Relaxed crystal structures

Ag2SiAs2 (I-42d), relaxed in r2SCAN+rVV10:
{"group": "I-42d", "cell": {"a": 6.779, "c": 8.837}, "sites": [["Si", "4a", 0, 0, 0], ["As", "8d", 0.1753, 0.25, 0.125], ["Ag", "8d", 0.5568, 0.25, 0.125]]}

LiMg2AgAs2 (I-42d), relaxed in r2SCAN+rVV10:
{"group": "I-42d", "cell": {"a": 6.193, "c": 12.397}, "sites": [["Li", "4a", 0, 0, 0], ["Ag", "4b", 0, 0, 0.5], ["Mg", "8c", 0, 0, 0.2572], ["As", "8d", 0.2347, 0.25, 0.125]]}

LaMgAgAs2 (P3m1), relaxed in r2SCAN+rVV10:
{"group": "P3m1", "cell": {"a": 4.375, "c": 7.117}, "sites": [["La", "1a", 0, 0, 0], ["As", "1b", "1/3", "2/3", 0.2266], ["Mg", "1b", "1/3", "2/3", 0.5988], ["As", "1c", "2/3", "1/3", 0.737], ["Ag", "1c", "2/3", "1/3", 0.3485]]}

YMgAgAs2 (P3m1), relaxed in r2SCAN+rVV10:
{"group": "P3m1", "cell": {"a": 4.263, "c": 6.926}, "sites": [["Y", "1a", 0, 0, 0], ["As", "1b", "1/3", "2/3", 0.213], ["Mg", "1b", "1/3", "2/3", 0.6001], ["As", "1c", "2/3", "1/3", 0.7486], ["Ag", "1c", "2/3", "1/3", 0.352]]}

Li2AgAlAs2 (I-42d), relaxed in r2SCAN+rVV10:
{"group": "I-42d", "cell": {"a": 6.037, "c": 11.817}, "sites": [["Al", "4a", 0, 0, 0], ["Ag", "4b", 0, 0, 0.5], ["Li", "8c", 0, 0, 0.2643], ["As", "8d", 0.2183, 0.25, 0.125]]}

Li2AgAlAs2 (P42/nnm), relaxed in r2SCAN+rVV10:
{"group": "P4_2/nnm", "origin": 1, "cell": {"a": 6.091, "c": 5.903}, "sites": [["Al", "2a", 0, 0, 0], ["Ag", "2b", 0, 0, 0.5], ["Li", "4c", 0, 0.5, 0], ["As", "4e", 0.25, 0.25, 0.25]]}

AcMgAgAs2 (P3m1), relaxed in r2SCAN:
{"group": "P3m1", "cell": {"a": 4.467, "c": 7.323}, "sites": [["Ac", "1a", 0, 0, 0], ["As", "1b", "1/3", "2/3", 0.2358], ["Mg", "1b", "1/3", "2/3", 0.5959], ["As", "1c", "2/3", "1/3", 0.7288], ["Ag", "1c", "2/3", "1/3", 0.3488]]}

Li9Ag3As4 (I-42m), relaxed in r2SCAN+rVV10:
{"group": "I-42m", "cell": {"a": 6.217, "c": 12.397}, "sites": [["Li", "2a", 0, 0, 0], ["Ag", "2b", 0, 0, 0.5], ["Ag", "4d", 0, 0.5, 0.25], ["As", "8i", 0.2389, 0.2389, 0.1206], ["Li", "4e", 0, 0, 0.2611], ["Li", "4c", 0, 0.5, 0], ["Li", "8i", 0.2604, 0.2604, 0.3758]]}

Li5AgAs2 (I-42d), relaxed in r2SCAN+rVV10:
{"group": "I-42d", "cell": {"a": 6.167, "c": 12.315}, "sites": [["Li", "4a", 0, 0, 0], ["Ag", "4b", 0, 0, 0.5], ["Li", "8c", 0, 0, 0.2604], ["As", "8d", 0.2295, 0.25, 0.125], ["Li", "8d", 0.7693, 0.25, 0.125]]}

Li7Ag2As3 (Cc), relaxed in r2SCAN+rVV10:
{"group": "Cc", "cell": {"a": 7.586, "b": 13.139, "c": 7.595, "beta": 109.5}, "sites": [["Li", "4a", 0, 0.9214, 0], ["Ag", "4a", -0.0031, 0.245, 0.0002], ["Ag", "4a", 0.002, 0.5848, 0.0071], ["As", "4a", 0.3621, 0.915, 0.1209], ["As", "4a", 0.3787, 0.2596, 0.1199], ["As", "4a", 0.3832, 0.5761, 0.1403], ["Li", "4a", 0.7407, 0.9138, 0.2653], ["Li", "4a", 0.7484, 0.2461, 0.2485], ["Li", "4a", 0.76, 0.589, 0.2423], ["Li", "4a", 0.6343, 0.9151, 0.8941], ["Li", "4a", 0.6162, 0.2579, 0.878], ["Li", "4a", 0.6237, 0.5805, 0.8591]]}

Li7Ag2As3 (P63/mcm), relaxed in r2SCAN+rVV10:
{"group": "P6_3/mcm", "cell": {"a": 7.66, "c": 7.771}, "sites": [["Li", "2a", 0, 0, 0.25], ["Ag", "4c", "1/3", "2/3", 0.25], ["As", "6g", 0.3222, 0, 0.25], ["Li", "12k", 0.3381, 0, 0.5831]]}

Na3Li4Ag2As3 (Cc), relaxed in r2SCAN+rVV10:
{"group": "Cc", "cell": {"a": 7.905, "b": 13.718, "c": 7.902, "beta": 109.32}, "sites": [["Li", "4a", 0, 0.9189, 0], ["Ag", "4a", -0.0002, 0.2486, -0.0028], ["Ag", "4a", -0.0026, 0.585, 0.0001], ["As", "4a", 0.3668, 0.9164, 0.1207], ["As", "4a", 0.3772, 0.255, 0.1214], ["As", "4a", 0.3782, 0.5804, 0.1301], ["Li", "4a", 0.7375, 0.9113, 0.2561], ["Li", "4a", 0.748, 0.2495, 0.2494], ["Li", "4a", 0.7622, 0.5882, 0.2428], ["Na", "4a", 0.6352, 0.918, 0.8813], ["Na", "4a", 0.62, 0.2564, 0.8766], ["Na", "4a", 0.6177, 0.5783, 0.8653]]}

Li7Ag2As3 (Cc), relaxed in r2SCAN:
{"group": "Cc", "cell": {"a": 7.615, "b": 13.191, "c": 7.626, "beta": 109.5}, "sites": [["Li", "4a", 0, 0.9214, 0], ["Ag", "4a", -0.0045, 0.2445, -0.0006], ["Ag", "4a", 0.0021, 0.5847, 0.0086], ["As", "4a", 0.3623, 0.9148, 0.1217], ["As", "4a", 0.3776, 0.2596, 0.1195], ["As", "4a", 0.3832, 0.576, 0.1407], ["Li", "4a", 0.7409, 0.9142, 0.2666], ["Li", "4a", 0.7471, 0.2457, 0.2478], ["Li", "4a", 0.7597, 0.5891, 0.2425], ["Li", "4a", 0.6341, 0.915, 0.8963], ["Li", "4a", 0.6144, 0.2576, 0.8767], ["Li", "4a", 0.6244, 0.5808, 0.8589]]}

Li7Ag2As3 (P63/m), relaxed in r2SCAN+rVV10:
{"group": "P6_3/m", "cell": {"a": 7.663, "c": 7.779}, "sites": [["Ag", "2a", 0, 0, 0.25], ["Li", "2c", "1/3", "2/3", 0.25], ["Ag", "2d", "2/3", "1/3", 0.25], ["As", "6h", 0.3332, 0.9887, 0.25], ["Li", "12i", 0.3248, -0.0116, 0.583]]}

Li7Ag2As3 (P63cm), relaxed in r2SCAN+rVV10:
{"group": "P6_3cm", "cell": {"a": 7.655, "c": 7.74}, "sites": [["Li", "2a", 0, 0, 0.32], ["Ag", "4b", "1/3", "2/3", 0.2479], ["Li", "6c", 0.3078, 0, 0.1022], ["Li", "6c", 0.365, 0, 0.4358], ["As", "6c", 0.3201, 0, 0.7678]]}
